Relaxed structures from a DFT study of Cu on Zn's site at the coherent twin boundary on (111) in ZnSe (F-43m)

They can include metastable forms and reference structures, such as a clean host or a free molecule. Learned potentials proposed many of the starting structures, and made any amorphous part.

A guest at one site (CuSe120Zn119, charge -1), relaxed in r2SCAN:
240
Lattice="12.0207 -6.9402 0 0 13.8803 0 0 0 32.7394" pbc="T T T"
Zn 6.008 -3.469 0.004
Zn 10.015 -3.469 0.002
Zn 0.002 0.001 0.015
Zn 4.005 0.001 0.015
Zn 8.011 0.002 0.004
Zn 2.004 3.468 0.015
Zn 6.013 3.471 0.003
Zn 10.02 3.472 0.004
Zn 0 6.937 0.004
Zn 4.007 6.937 0.004
Zn 8.017 6.942 0.004
Zn 2.004 10.408 0.002
Se 6.006 -3.467 2.447
Se 10.015 -3.469 2.441
Se 8.01 0.003 2.447
Se 6.013 3.471 2.442
Se 10.022 3.473 2.447
Se 0 6.935 2.447
Se 4.007 6.935 2.447
Se 8.019 6.943 2.447
Se 2.004 10.408 2.441
Se 0.008 0.005 2.451
Se 3.999 0.005 2.451
Se 2.004 3.461 2.451
Zn 8.014 -4.62 3.27
Zn 12.015 -4.623 3.316
Zn 10.012 -1.159 3.27
Zn 5.998 -1.149 3.276
Zn 4.013 2.317 3.316
Zn 8.015 2.32 3.27
Zn 2.004 5.769 3.276
Zn 6.017 5.781 3.27
Zn 10.031 5.791 3.276
Zn 4.002 9.25 3.27
Zn 0.006 9.25 3.27
Zn 2.004 12.717 3.316
Se 8.011 -4.625 5.716
Se 6.001 -1.151 5.72
Se 10.014 -1.155 5.716
Se 2.004 -1.115 5.729
Se 0.036 2.293 5.728
Se 3.971 2.292 5.729
Se 8.017 2.316 5.716
Se 2.004 5.772 5.72
Se 6.014 5.785 5.716
Se 10.028 5.79 5.72
Se 0.001 9.25 5.716
Se 4.007 9.25 5.716
Zn 10.055 -5.754 6.512
Zn 12.014 -2.36 6.512
Zn 8.004 -2.307 6.524
Cu 2.003 1.157 6.537
Zn 5.973 1.186 6.512
Zn 10.018 1.157 6.529
Zn 4.014 4.579 6.512
Zn 8.025 4.633 6.524
Zn 2.004 8.085 6.524
Zn 6.011 8.097 6.529
Zn 0.045 11.585 6.513
Zn 3.963 11.586 6.512
Se 10.026 -5.778 8.988
Se 3.999 -2.31 8.989
Se 8.012 -2.312 8.992
Se 2.004 1.157 8.956
Se 6.003 1.162 8.989
Se 10.018 1.157 8.995
Se 0 4.617 8.989
Se 4.008 4.617 8.989
Se 8.016 4.628 8.992
Se 2.004 8.094 8.992
Se 6.011 8.097 8.995
Se 0.009 11.571 8.989
Zn 8.024 -4.63 9.796
Zn 6.001 -1.151 9.789
Zn 10.026 -1.164 9.796
Zn 2.004 -1.108 9.796
Zn 0.043 2.289 9.796
Zn 3.966 2.289 9.796
Zn 8.005 2.31 9.796
Zn 2.004 5.772 9.789
Zn 6.003 5.777 9.796
Zn 10.027 5.789 9.789
Zn 0.002 9.264 9.796
Zn 4.005 9.264 9.796
Se 8.014 -4.625 12.263
Se 12.018 -4.625 12.27
Se 6.008 -1.155 12.259
Se 10.016 -1.157 12.263
Se 4.01 2.315 12.27
Se 8.015 2.315 12.263
Se 2.004 5.78 12.259
Se 6.013 5.783 12.263
Se 10.021 5.785 12.259
Se 0.002 9.252 12.263
Se 4.006 9.252 12.263
Se 2.004 12.72 12.27
Zn 6.009 -3.468 13.068
Zn 10.019 -3.471 13.074
Zn 0.005 0.003 13.073
Zn 4.003 0.002 13.073
Zn 8.011 0 13.068
Zn 2.004 3.465 13.073
Zn 6.009 3.469 13.074
Zn 10.019 3.473 13.068
Zn 0.002 6.937 13.068
Zn 4.006 6.937 13.068
Zn 8.017 6.94 13.068
Zn 2.004 10.412 13.074
Se 6.01 -3.47 15.534
Se 10.015 -3.469 15.539
Se 0 0 15.54
Se 4.008 0 15.54
Se 8.013 0 15.535
Se 2.004 3.471 15.54
Se 6.013 3.471 15.539
Se 10.018 3.47 15.535
Se 0 6.939 15.535
Se 4.007 6.939 15.534
Se 8.015 6.941 15.535
Se 2.004 10.408 15.539
Zn 10.018 -5.783 16.349
Zn 4.007 -2.314 16.349
Zn 8.012 -2.312 16.349
Zn 2.004 1.157 16.349
Zn 6.01 1.157 16.349
Zn 10.017 1.157 16.346
Zn 0 4.626 16.349
Zn 4.008 4.626 16.349
Zn 8.016 4.628 16.349
Zn 2.004 8.094 16.349
Zn 6.011 8.097 16.346
Zn 0.001 11.567 16.349
Se 10.017 -5.783 18.811
Se 4.007 -2.314 18.811
Se 8.013 -2.313 18.81
Se 2.004 1.157 18.811
Se 6.011 1.157 18.811
Se 10.017 1.157 18.808
Se 0 4.627 18.81
Se 4.007 4.627 18.81
Se 8.015 4.627 18.81
Se 2.004 8.096 18.81
Se 6.01 8.097 18.808
Se 0 11.566 18.811
Zn 8.013 -4.627 19.625
Zn 2.004 -1.157 19.626
Zn 6.01 -1.156 19.626
Zn 10.017 -1.156 19.625
Zn 0 2.313 19.626
Zn 4.007 2.313 19.626
Zn 8.015 2.314 19.625
Zn 2.004 5.783 19.626
Zn 6.011 5.784 19.625
Zn 10.018 5.784 19.626
Zn 0 9.253 19.625
Zn 4.007 9.253 19.625
Se 8.014 -4.627 22.082
Se 2.003 -1.157 22.082
Se 6.01 -1.157 22.083
Se 10.017 -1.157 22.082
Se 0 2.313 22.082
Se 4.007 2.313 22.082
Se 8.014 2.313 22.082
Se 2.003 5.783 22.083
Se 6.011 5.784 22.082
Se 10.017 5.783 22.083
Se 0 9.253 22.082
Se 4.007 9.253 22.082
Zn 6.01 -3.47 22.908
Zn 10.017 -3.47 22.908
Zn 0 0 22.908
Zn 4.007 0 22.908
Zn 8.014 0 22.908
Zn 2.003 3.47 22.908
Zn 6.011 3.47 22.908
Zn 10.017 3.47 22.908
Zn 0 6.94 22.908
Zn 4.007 6.94 22.908
Zn 8.014 6.94 22.908
Zn 2.003 10.41 22.908
Se 6.01 -3.47 25.366
Se 10.017 -3.47 25.366
Se 0 0 25.366
Se 4.007 0 25.366
Se 8.014 0 25.366
Se 2.003 3.47 25.366
Se 6.011 3.47 25.366
Se 10.017 3.47 25.366
Se 0 6.94 25.366
Se 4.007 6.94 25.366
Se 8.014 6.94 25.366
Se 2.003 10.41 25.366
Zn 8.014 -4.627 26.193
Zn 2.003 -1.157 26.192
Zn 6.01 -1.157 26.191
Zn 10.017 -1.157 26.193
Zn 0 2.313 26.192
Zn 4.007 2.313 26.192
Zn 8.014 2.313 26.193
Zn 2.004 5.783 26.191
Zn 6.011 5.783 26.193
Zn 10.018 5.784 26.191
Zn 0 9.253 26.193
Zn 4.007 9.253 26.193
Se 8.014 -4.627 28.641
Se 2.004 -1.156 28.64
Se 6.01 -1.156 28.639
Se 10.017 -1.157 28.641
Se 0 2.313 28.64
Se 4.007 2.313 28.64
Se 8.014 2.313 28.641
Se 2.004 5.783 28.639
Se 6.01 5.783 28.641
Se 10.018 5.784 28.639
Se 0 9.253 28.641
Se 4.007 9.254 28.641
Zn 10.018 -5.784 29.469
Zn 4.007 -2.313 29.469
Zn 8.013 -2.313 29.467
Zn 2.004 1.157 29.47
Zn 6.01 1.157 29.469
Zn 10.017 1.157 29.469
Zn 0 4.626 29.469
Zn 4.007 4.626 29.469
Zn 8.015 4.627 29.467
Zn 2.004 8.095 29.467
Zn 6.011 8.097 29.469
Zn 0 11.567 29.469
Se 10.019 -5.783 31.913
Se 4.006 -2.312 31.913
Se 8.011 -2.312 31.911
Se 2.004 1.157 31.914
Se 6.008 1.157 31.913
Se 10.017 1.157 31.914
Se 0.001 4.625 31.913
Se 4.006 4.625 31.913
Se 8.016 4.628 31.912
Se 2.004 8.094 31.912
Se 6.011 8.097 31.914
Se 0.001 11.569 31.913

A guest at one site (CuSe120Zn119, charge -1), relaxed in r2SCAN:
240
Lattice="12.0207 -6.9402 0 0 13.8803 0 0 0 32.7394" pbc="T T T"
Zn 6.01 -3.471 -0.001
Zn 10.017 -3.47 -0.001
Zn 0.001 0 0
Zn 4.007 0.001 0.002
Zn 8.013 0 0.001
Zn 2.004 3.47 0.002
Zn 6.01 3.47 0.002
Zn 10.017 3.47 -0.001
Zn 0 6.94 -0.001
Zn 4.007 6.94 0
Zn 8.014 6.94 -0.001
Zn 2.004 10.41 -0.001
Se 6.01 -3.47 2.444
Se 10.017 -3.47 2.444
Se 0.001 0.001 2.445
Se 4.007 0.003 2.446
Se 8.013 0.001 2.445
Se 2.006 3.469 2.446
Se 6.008 3.469 2.446
Se 10.017 3.47 2.444
Se 0 6.94 2.444
Se 4.007 6.939 2.445
Se 8.014 6.94 2.444
Se 2.004 10.41 2.444
Zn 8.014 -4.627 3.273
Zn 2.006 -1.156 3.277
Zn 6.008 -1.156 3.277
Zn 10.016 -1.156 3.274
Zn 0.002 2.315 3.277
Zn 4.007 2.313 3.297
Zn 8.012 2.315 3.277
Zn 2.003 5.781 3.277
Zn 6.011 5.781 3.277
Zn 10.019 5.784 3.274
Zn 0 9.253 3.273
Zn 4.007 9.252 3.274
Se 8.014 -4.627 5.716
Se 2.004 -1.154 5.716
Se 6.01 -1.154 5.716
Se 10.018 -1.157 5.717
Se 0.003 2.313 5.716
Se 4.007 2.313 5.727
Se 8.011 2.313 5.716
Se 2.005 5.781 5.716
Se 6.009 5.781 5.716
Se 10.017 5.783 5.717
Se 0 9.253 5.716
Se 4.007 9.254 5.717
Zn 10.021 -5.781 6.547
Zn 8.01 -2.311 6.547
Zn 10.014 1.159 6.547
Zn 2.004 8.092 6.547
Zn 6.011 8.092 6.547
Zn 0.004 11.569 6.547
Zn 4.007 -2.31 6.552
Zn 2.004 1.157 6.593
Zn 6.01 1.157 6.592
Zn 0.003 4.625 6.552
Zn 4.007 4.627 6.592
Zn 8.011 4.625 6.552
Se 4.007 -2.302 9.002
Se 8.017 -2.315 8.999
Se 2.042 1.178 9.012
Se 5.973 1.178 9.011
Se 10.02 1.155 8.999
Se 0.01 4.621 9.002
Se 4.007 4.583 9.012
Se 8.004 4.621 9.002
Se 12.018 4.625 8.999
Se 2.003 8.1 8.999
Se 6.011 8.1 8.999
Se 10.015 8.095 8.999
Zn 8.014 -4.627 9.809
Zn 10.028 -1.163 9.803
Zn 1.997 -1.109 9.791
Zn 6.017 -1.109 9.791
Zn 0.039 2.284 9.791
Cu 4.007 2.313 9.832
Zn 7.975 2.284 9.791
Zn 2.049 5.765 9.792
Zn 5.966 5.765 9.791
Zn 10.007 5.777 9.803
Zn 0 9.253 9.809
Zn 4.007 9.266 9.803
Se 4.007 2.313 12.234
Se 8.014 -4.627 12.268
Se 2.01 -1.152 12.261
Se 6.004 -1.152 12.261
Se 10.016 -1.156 12.265
Se 0.007 2.317 12.261
Se 8.006 2.317 12.261
Se 2.004 5.775 12.261
Se 6.01 5.775 12.261
Se 10.019 5.784 12.265
Se 0 9.253 12.268
Se 4.007 9.252 12.265
Zn 6.009 -3.46 13.066
Zn 10.027 -3.474 13.066
Zn 0.009 0.005 13.064
Zn 4.007 0.046 13.066
Zn 8.005 0.005 13.064
Zn 2.044 3.446 13.066
Zn 5.97 3.447 13.066
Zn 10.007 3.466 13.066
Zn 0.008 6.933 13.066
Zn 4.007 6.929 13.064
Zn 8.006 6.933 13.066
Zn 2.005 10.421 13.066
Se 10.017 -3.469 15.534
Se 0.002 0.001 15.533
Se 4.007 -0.004 15.541
Se 8.011 0.001 15.533
Se 12.019 -0.001 15.534
Se 2 3.472 15.542
Se 6.014 3.472 15.542
Se 10.018 3.471 15.534
Se 4.007 6.937 15.533
Se 8.015 6.94 15.534
Se 2.004 10.409 15.534
Se 6.009 10.409 15.534
Zn 10.019 -5.783 16.341
Zn 4.007 -2.312 16.346
Zn 8.012 -2.312 16.341
Zn 2.008 1.159 16.345
Zn 6.006 1.159 16.345
Zn 10.015 1.157 16.341
Zn 0.001 4.626 16.346
Zn 4.007 4.621 16.345
Zn 8.012 4.626 16.346
Zn 2.004 8.095 16.341
Zn 6.01 8.095 16.341
Zn 0.001 11.568 16.341
Se 10.018 -5.783 18.807
Se 8.013 -2.313 18.807
Se 12.018 -2.312 18.811
Se 2.003 1.156 18.811
Se 6.011 1.156 18.811
Se 10.017 1.157 18.807
Se 4.007 4.627 18.811
Se 8.016 4.628 18.811
Se 2.003 8.096 18.807
Se 6.011 8.096 18.807
Se 0.001 11.567 18.807
Se 4.007 11.564 18.811
Zn 8.014 -4.627 19.618
Zn 2.004 -1.157 19.621
Zn 6.01 -1.157 19.621
Zn 10.015 -1.156 19.62
Zn 0 2.314 19.621
Zn 4.007 2.313 19.621
Zn 8.014 2.314 19.621
Zn 2.003 5.783 19.62
Zn 6.011 5.783 19.621
Zn 10.019 5.784 19.621
Zn 0 9.253 19.618
Zn 4.007 9.251 19.62
Se 8.014 -4.627 22.08
Se 2.003 -1.157 22.082
Se 6.01 -1.157 22.082
Se 10.016 -1.156 22.081
Se 0 2.313 22.082
Se 4.007 2.313 22.082
Se 8.014 2.313 22.082
Se 2.003 5.783 22.082
Se 6.011 5.783 22.082
Se 10.018 5.784 22.081
Se 0 9.253 22.08
Se 4.007 9.252 22.081
Zn 6.01 -3.471 22.902
Zn 10.017 -3.47 22.902
Zn 0.001 0 22.903
Zn 4.007 0 22.902
Zn 8.013 0 22.903
Zn 2.003 3.47 22.902
Zn 6.01 3.47 22.902
Zn 10.018 3.47 22.902
Zn -0.001 6.94 22.902
Zn 4.007 6.939 22.903
Zn 8.014 6.94 22.902
Zn 2.003 10.409 22.902
Se 6.01 -3.471 25.365
Se 10.017 -3.47 25.365
Se 0 0 25.365
Se 4.007 0 25.365
Se 8.014 0 25.365
Se 2.003 3.47 25.365
Se 6.01 3.47 25.365
Se 10.017 3.47 25.365
Se 0 6.94 25.365
Se 4.007 6.94 25.365
Se 8.014 6.94 25.365
Se 2.003 10.41 25.365
Zn 8.014 -4.627 26.187
Zn 2.004 -1.157 26.187
Zn 6.01 -1.157 26.187
Zn 10.017 -1.157 26.187
Zn 0 2.313 26.187
Zn 4.007 2.313 26.187
Zn 8.014 2.313 26.187
Zn 2.003 5.783 26.187
Zn 6.011 5.783 26.187
Zn 10.017 5.783 26.187
Zn 0 9.253 26.187
Zn 4.007 9.253 26.187
Se 8.014 -4.627 28.639
Se 2.004 -1.157 28.638
Se 6.01 -1.157 28.638
Se 10.017 -1.157 28.638
Se 0 2.313 28.638
Se 4.007 2.313 28.639
Se 8.014 2.313 28.638
Se 2.003 5.783 28.638
Se 6.01 5.783 28.638
Se 10.017 5.783 28.639
Se 0 9.253 28.638
Se 4.007 9.254 28.639
Zn 10.017 -5.784 29.462
Zn 4.007 -2.313 29.463
Zn 8.014 -2.313 29.462
Zn 2.004 1.157 29.463
Zn 6.01 1.157 29.463
Zn 10.017 1.157 29.462
Zn 0 4.627 29.463
Zn 4.007 4.627 29.463
Zn 8.014 4.627 29.463
Zn 2.004 8.097 29.462
Zn 6.01 8.097 29.462
Zn 0 11.567 29.462
Se 10.018 -5.783 31.911
Se 4.007 -2.313 31.911
Se 8.014 -2.313 31.911
Se 2.004 1.157 31.911
Se 6.01 1.157 31.911
Se 10.017 1.157 31.911
Se 0.001 4.626 31.911
Se 4.007 4.626 31.911
Se 8.013 4.626 31.911
Se 2.004 8.096 31.911
Se 6.01 8.096 31.911
Se 0 11.567 31.911

A guest at one site (CuSe120Zn119, charge -1), relaxed in r2SCAN:
240
Lattice="12.0207 -6.9402 0 0 13.8803 0 0 0 32.7394" pbc="T T T"
Zn 10.017 -3.463 -0.002
Zn 0.013 0.008 0.004
Zn 4.007 -0.007 0.044
Zn 8.001 0.007 0.004
Zn 12.015 -0.003 -0.002
Zn 1.998 3.473 0.045
Zn 6.016 3.473 0.045
Zn 10.018 3.477 -0.002
Zn 4.007 6.925 0.004
Zn 8.02 6.937 -0.002
Zn 2.009 10.406 -0.002
Zn 6.005 10.406 -0.002
Se 10.014 -3.467 2.445
Se 0.011 0.006 2.448
Se 8.003 0.006 2.449
Se 12.017 0.001 2.445
Se 10.021 3.473 2.445
Se 4.007 6.928 2.449
Se 8.018 6.942 2.445
Se 2.005 10.406 2.445
Se 6.01 10.406 2.445
Se 4.007 0.041 2.457
Se 2.04 3.449 2.457
Se 5.975 3.449 2.458
Zn 2.048 -1.14 3.235
Zn 5.966 -1.139 3.235
Zn 10.006 -1.15 3.248
Zn 0.038 2.343 3.235
Zn 7.977 2.344 3.235
Zn 1.997 5.736 3.235
Zn 6.018 5.736 3.235
Zn 10.029 5.79 3.248
Zn 4.007 9.24 3.248
Zn 8.014 -4.627 3.252
Cu 4.007 2.313 3.258
Zn 0.001 9.254 3.252
Se 8.014 -4.627 5.712
Se 10.019 -1.157 5.71
Se 2.005 -1.149 5.705
Se 6.01 -1.149 5.705
Se 0.008 2.31 5.705
Se 4.007 2.313 5.669
Se 8.007 2.31 5.705
Se 2.01 5.778 5.705
Se 6.005 5.778 5.705
Se 10.017 5.783 5.71
Se 0.001 9.254 5.712
Se 4.007 9.255 5.71
Zn 10.028 -5.779 6.516
Zn 4.007 -2.303 6.514
Zn 8.006 -2.307 6.516
Zn 2.046 1.181 6.512
Zn 5.969 1.181 6.513
Zn 10.008 1.161 6.516
Zn 0.01 4.622 6.514
Zn 4.008 4.578 6.513
Zn 8.005 4.622 6.514
Zn 2.006 8.086 6.516
Zn 6.01 8.086 6.516
Zn 0.009 11.574 6.516
Se 10.019 -5.783 8.99
Se 4.007 -2.313 8.99
Se 8.013 -2.313 8.99
Se 2.003 1.156 8.995
Se 6.012 1.156 8.995
Se 10.017 1.157 8.99
Se 0.001 4.627 8.99
Se 4.007 4.628 8.995
Se 8.014 4.627 8.99
Se 2.004 8.096 8.99
Se 6.011 8.096 8.99
Se 0.001 11.567 8.99
Zn 8.014 -4.627 9.799
Zn 2.005 -1.153 9.801
Zn 6.01 -1.153 9.801
Zn 10.018 -1.157 9.798
Zn 0.004 2.312 9.801
Zn 4.007 2.313 9.798
Zn 8.011 2.312 9.801
Zn 2.006 5.781 9.802
Zn 6.008 5.781 9.802
Zn 10.017 5.783 9.798
Zn 0 9.254 9.799
Zn 4.007 9.255 9.798
Se 8.014 -4.627 12.263
Se 2.004 -1.158 12.266
Se 6.01 -1.158 12.266
Se 10.017 -1.156 12.263
Se 0 2.315 12.266
Se 4.007 2.313 12.266
Se 8.015 2.315 12.266
Se 2.002 5.784 12.266
Se 6.012 5.784 12.266
Se 10.019 5.784 12.263
Se 0 9.254 12.263
Se 4.007 9.252 12.263
Zn 6.01 -3.471 13.076
Zn 10.017 -3.469 13.076
Zn 0.001 0.001 13.076
Zn 4.007 0.001 13.077
Zn 8.013 0.001 13.076
Zn 2.005 3.47 13.077
Zn 6.01 3.47 13.077
Zn 10.018 3.471 13.076
Zn -0.001 6.94 13.076
Zn 4.007 6.939 13.076
Zn 8.015 6.94 13.076
Zn 2.004 10.409 13.076
Se 6.01 -3.471 15.538
Se 10.017 -3.47 15.538
Se 0 0 15.538
Se 4.007 0 15.539
Se 8.014 0 15.538
Se 2.003 3.47 15.539
Se 6.011 3.47 15.539
Se 10.018 3.471 15.538
Se 0 6.941 15.538
Se 4.007 6.94 15.538
Se 8.015 6.941 15.538
Se 2.004 10.41 15.538
Zn 10.018 -5.783 16.354
Zn 4.007 -2.314 16.354
Zn 8.013 -2.313 16.354
Zn 2.004 1.157 16.354
Zn 6.01 1.157 16.354
Zn 10.017 1.157 16.354
Zn 0 4.627 16.354
Zn 4.007 4.627 16.354
Zn 8.014 4.627 16.354
Zn 2.004 8.096 16.354
Zn 6.011 8.096 16.354
Zn 0.001 11.567 16.354
Se 10.017 -5.783 18.811
Se 4.007 -2.314 18.811
Se 8.014 -2.313 18.811
Se 2.003 1.157 18.811
Se 6.01 1.157 18.811
Se 10.017 1.157 18.811
Se 0 4.627 18.811
Se 4.007 4.627 18.811
Se 8.014 4.627 18.811
Se 2.003 8.097 18.811
Se 6.01 8.097 18.811
Se 0 11.567 18.811
Zn 8.014 -4.627 19.631
Zn 2.004 -1.157 19.631
Zn 6.01 -1.157 19.631
Zn 10.017 -1.157 19.631
Zn 0 2.314 19.631
Zn 4.007 2.313 19.631
Zn 8.014 2.314 19.631
Zn 2.003 5.783 19.631
Zn 6.011 5.783 19.631
Zn 10.017 5.784 19.631
Zn 0 9.254 19.631
Zn 4.007 9.253 19.631
Se 8.014 -4.627 22.083
Se 2.004 -1.157 22.083
Se 6.01 -1.157 22.083
Se 10.017 -1.157 22.083
Se 0 2.314 22.083
Se 4.007 2.313 22.083
Se 8.014 2.314 22.083
Se 2.003 5.783 22.083
Se 6.011 5.783 22.083
Se 10.017 5.783 22.083
Se 0 9.254 22.083
Se 4.007 9.253 22.083
Zn 6.01 -3.47 22.913
Zn 10.017 -3.47 22.913
Zn 0 0 22.912
Zn 4.007 0 22.913
Zn 8.013 0 22.912
Zn 2.003 3.47 22.913
Zn 6.01 3.47 22.913
Zn 10.017 3.47 22.913
Zn 0 6.94 22.913
Zn 4.007 6.94 22.912
Zn 8.014 6.94 22.913
Zn 2.003 10.41 22.913
Se 6.01 -3.47 25.367
Se 10.017 -3.47 25.367
Se 0.001 0 25.366
Se 4.007 0 25.367
Se 8.013 0 25.366
Se 2.004 3.47 25.367
Se 6.01 3.47 25.367
Se 10.017 3.47 25.367
Se 0 6.94 25.367
Se 4.007 6.939 25.366
Se 8.014 6.94 25.367
Se 2.003 10.41 25.367
Zn 8.014 -4.627 26.198
Zn 2.004 -1.156 26.198
Zn 6.01 -1.156 26.198
Zn 10.016 -1.156 26.196
Zn 0.001 2.313 26.198
Zn 4.007 2.313 26.199
Zn 8.013 2.313 26.198
Zn 2.004 5.783 26.198
Zn 6.01 5.783 26.198
Zn 10.018 5.784 26.196
Zn 0 9.254 26.198
Zn 4.007 9.252 26.196
Se 8.014 -4.627 28.643
Se 2.005 -1.155 28.641
Se 6.009 -1.155 28.641
Se 10.015 -1.155 28.64
Se 0.002 2.314 28.641
Se 4.007 2.313 28.642
Se 8.012 2.314 28.641
Se 2.004 5.781 28.641
Se 6.009 5.781 28.641
Se 10.02 5.785 28.64
Se 0 9.254 28.643
Se 4.007 9.251 28.64
Zn 10.02 -5.782 29.471
Zn 8.011 -2.312 29.471
Zn 12.019 -2.312 29.47
Zn 2.006 1.158 29.482
Zn 6.008 1.158 29.482
Zn 10.015 1.158 29.471
Zn 4.007 4.624 29.482
Zn 8.016 4.628 29.47
Zn 2.004 8.094 29.471
Zn 6.01 8.094 29.471
Zn 0.003 11.568 29.471
Zn 4.007 11.565 29.47
Se 10.022 -5.781 31.914
Se 8.009 -2.311 31.915
Se 12.019 -2.312 31.909
Se 2.011 1.161 31.919
Se 6.003 1.161 31.919
Se 10.013 1.159 31.915
Se 4.007 4.618 31.919
Se 8.016 4.628 31.909
Se 2.003 8.091 31.914
Se 6.011 8.091 31.914
Se 0.005 11.569 31.915
Se 4.007 11.564 31.909
